Relaxed surfaces of ReAu11Bi6Sb12Te6 (P-3)

Miller indices refer to the conventional cell with roughly a = 9.7 Å, c = 11.7 Å. A slab's termination, or an adsorbate's site, needn't be the most stable one. Unless it was free, the lattice is the bulk crystal's, which may come from another functional.

A (10-11) slab with CO2H added as an adsorbate (Au22Bi12CHO2Re2Sb24Te12), relaxed in HSE06+D4 with the first 48 atoms held:
76
Lattice="9.7258 0 0 4.8629 14.3474 0 0 0 26.5731" pbc="T T F"
Bi 10.006 5.992 5.828
Bi 5.121 1.218 5.92
Bi 5.165 10.679 5.897
Sb 11.374 9.354 6.142
Sb 6.556 14.185 6.09
Te 6.456 4.656 6.153
Au 2.776 2.241 7.03
Au 2.679 6.989 7.045
Au 12.494 11.702 7.048
Au 7.476 2.285 7.121
Au 7.684 6.965 7.13
Au 7.488 11.803 7.1
Te 13.687 14.222 7.392
Bi 10.002 3.525 7.592
Sb 8.848 9.385 7.603
Bi 9.98 13.044 7.636
Bi 5.127 8.231 7.651
Sb 3.98 4.611 7.812
Te 2.456 0.861 9.522
Te 10.953 6.806 9.52
Sb 12.164 10.447 9.535
Sb 6.102 11.597 9.547
Sb 6.066 2.191 9.616
Sb 7.154 5.618 9.622
Au 9.726 9.321 10.324
Re 4.863 4.458 10.382
Au 9.726 4.458 10.382
Au 4.82 9.224 10.375
Au 4.863 13.942 10.441
Au 9.769 14.039 10.39
Sb 2.572 3.298 11.142
Sb 3.66 6.725 11.149
Te 8.498 2.109 11.244
Te 7.27 8.055 11.242
Sb 8.487 11.666 11.217
Sb 12.15 12.816 11.229
Sb 5.952 4.521 12.829
Bi 4.863 0.969 12.912
Bi 9.726 5.7 12.95
Bi 4.863 10.6 12.865
Te 10.954 9.303 12.963
Sb 6.062 14.076 12.966
Au 2.424 2.129 13.75
Au 7.259 2.172 13.81
Au 2.431 6.93 13.792
Au 7.294 6.93 13.792
Au 7.33 11.688 13.773
Au 12.165 11.732 13.833
Te 3.592 4.565 14.453
Sb 13.381 14.111 14.469
Bi 9.711 3.149 14.648
Bi 4.902 8.111 14.566
Sb 8.586 9.319 14.647
Bi 9.726 12.816 14.631
Sb 2.701 1.332 16.415
Sb 6.384 2.544 16.443
Sb 11.261 7.402 16.351
Te 6.318 11.947 16.405
Te 7.623 5.986 16.482
Sb 12.243 10.846 16.635
Au 0.234 0.09 16.866
Re 9.938 9.649 16.911
Au 5.161 0.184 16.982
Au 5.106 4.91 17.03
Au 10.211 4.98 16.969
Au 5.018 9.681 16.977
Sb 8.993 11.974 17.647
Sb 9.059 2.548 17.662
Te 3.976 7.331 17.849
Sb 7.679 8.565 17.844
Sb 2.758 3.803 17.919
Te 12.32 13.374 17.95
C 10.153 8.874 18.808
O 9.329 8.081 19.353
O 11.198 9.208 19.568
H 11.095 8.756 20.421

A (10-11) slab with CO2H added as an adsorbate (Au22Bi12CHO2Re2Sb24Te12), relaxed in HSE06+D4 with the first 48 atoms held:
76
Lattice="9.7258 0 0 4.8629 14.3474 0 0 0 26.5731" pbc="T T F"
Bi 10.006 5.992 5.828
Bi 5.121 1.218 5.92
Bi 5.165 10.679 5.897
Sb 11.374 9.354 6.142
Sb 6.556 14.185 6.09
Te 6.456 4.656 6.153
Au 2.776 2.241 7.03
Au 2.679 6.989 7.045
Au 12.494 11.702 7.048
Au 7.476 2.285 7.121
Au 7.684 6.965 7.13
Au 7.488 11.803 7.1
Te 13.687 14.222 7.392
Bi 10.002 3.525 7.592
Sb 8.848 9.385 7.603
Bi 9.98 13.044 7.636
Bi 5.127 8.231 7.651
Sb 3.98 4.611 7.812
Te 2.456 0.861 9.522
Te 10.953 6.806 9.52
Sb 12.164 10.447 9.535
Sb 6.102 11.597 9.547
Sb 6.066 2.191 9.616
Sb 7.154 5.618 9.622
Au 9.726 9.321 10.324
Re 4.863 4.458 10.382
Au 9.726 4.458 10.382
Au 4.82 9.224 10.375
Au 4.863 13.942 10.441
Au 9.769 14.039 10.39
Sb 2.572 3.298 11.142
Sb 3.66 6.725 11.149
Te 8.498 2.109 11.244
Te 7.27 8.055 11.242
Sb 8.487 11.666 11.217
Sb 12.15 12.816 11.229
Sb 5.952 4.521 12.829
Bi 4.863 0.969 12.912
Bi 9.726 5.7 12.95
Bi 4.863 10.6 12.865
Te 10.954 9.303 12.963
Sb 6.062 14.076 12.966
Au 2.424 2.129 13.75
Au 7.259 2.172 13.81
Au 2.431 6.93 13.792
Au 7.294 6.93 13.792
Au 7.33 11.688 13.773
Au 12.165 11.732 13.833
Te 3.594 4.564 14.457
Sb 13.38 14.112 14.468
Bi 9.709 3.143 14.644
Bi 4.904 8.119 14.569
Bi 9.722 12.828 14.629
Sb 8.603 9.324 14.661
Sb 2.693 1.321 16.42
Sb 6.366 2.522 16.446
Sb 11.243 7.375 16.364
Te 6.292 11.925 16.399
Te 7.602 5.938 16.461
Sb 12.205 10.846 16.622
Au 0.233 0.073 16.86
Au 5.14 0.161 17.002
Au 5.079 4.888 17.032
Au 10.19 4.955 16.97
Re 9.918 9.61 16.957
Au 4.962 9.667 16.991
Sb 9.043 2.52 17.663
Sb 8.964 11.943 17.654
Sb 7.627 8.511 17.808
Sb 2.734 3.786 17.927
Te 3.935 7.308 17.871
Te 12.303 13.362 17.958
C 10.018 8.761 18.837
O 9.148 7.954 19.292
H 11.599 9.633 19.317
O 10.97 9.025 19.724

A (10-11) slab with CO2H added as an adsorbate (Au22Bi12CHO2Re2Sb24Te12), relaxed in HSE06+D4 with the first 48 atoms held:
76
Lattice="9.7258 0 0 4.8629 14.3474 0 0 0 26.5731" pbc="T T F"
Bi 10.006 5.992 5.828
Bi 5.121 1.218 5.92
Bi 5.165 10.679 5.897
Sb 11.374 9.354 6.142
Sb 6.556 14.185 6.09
Te 6.456 4.656 6.153
Au 2.776 2.241 7.03
Au 2.679 6.989 7.045
Au 12.494 11.702 7.048
Au 7.476 2.285 7.121
Au 7.684 6.965 7.13
Au 7.488 11.803 7.1
Te 13.687 14.222 7.392
Bi 10.002 3.525 7.592
Sb 8.848 9.385 7.603
Bi 9.98 13.044 7.636
Bi 5.127 8.231 7.651
Sb 3.98 4.611 7.812
Te 2.456 0.861 9.522
Te 10.953 6.806 9.52
Sb 12.164 10.447 9.535
Sb 6.102 11.597 9.547
Sb 6.066 2.191 9.616
Sb 7.154 5.618 9.622
Au 9.726 9.321 10.324
Re 4.863 4.458 10.382
Au 9.726 4.458 10.382
Au 4.82 9.224 10.375
Au 4.863 13.942 10.441
Au 9.769 14.039 10.39
Sb 2.572 3.298 11.142
Sb 3.66 6.725 11.149
Te 8.498 2.109 11.244
Te 7.27 8.055 11.242
Sb 8.487 11.666 11.217
Sb 12.15 12.816 11.229
Sb 5.952 4.521 12.829
Bi 4.863 0.969 12.912
Bi 9.726 5.7 12.95
Bi 4.863 10.6 12.865
Te 10.954 9.303 12.963
Sb 6.062 14.076 12.966
Au 2.424 2.129 13.75
Au 7.259 2.172 13.81
Au 2.431 6.93 13.792
Au 7.294 6.93 13.792
Au 7.33 11.688 13.773
Au 12.165 11.732 13.833
Te 3.604 4.552 14.454
Sb 13.377 14.119 14.465
Bi 9.705 3.149 14.646
Bi 4.888 8.12 14.572
Bi 9.718 12.854 14.601
Sb 8.678 9.376 14.67
Sb 11.172 7.286 16.35
Sb 2.645 1.288 16.436
Sb 6.307 2.494 16.435
Te 6.191 11.874 16.388
Te 7.511 5.877 16.495
Sb 12.117 10.781 16.521
Au 0.177 0.05 16.876
Au 5.106 0.129 17.032
Au 10.104 4.879 16.992
Re 9.799 9.527 17.016
Au 4.985 4.856 17.069
Au 4.892 9.588 17.094
Sb 8.909 11.899 17.562
Sb 8.947 2.466 17.698
Sb 7.55 8.526 17.732
Te 12.264 13.244 17.948
Sb 2.656 3.728 17.965
Te 3.786 7.256 17.951
O 10.401 8.939 19.003
O 8.504 7.894 19.637
C 9.684 8.302 19.806
H 10.136 8.073 20.779
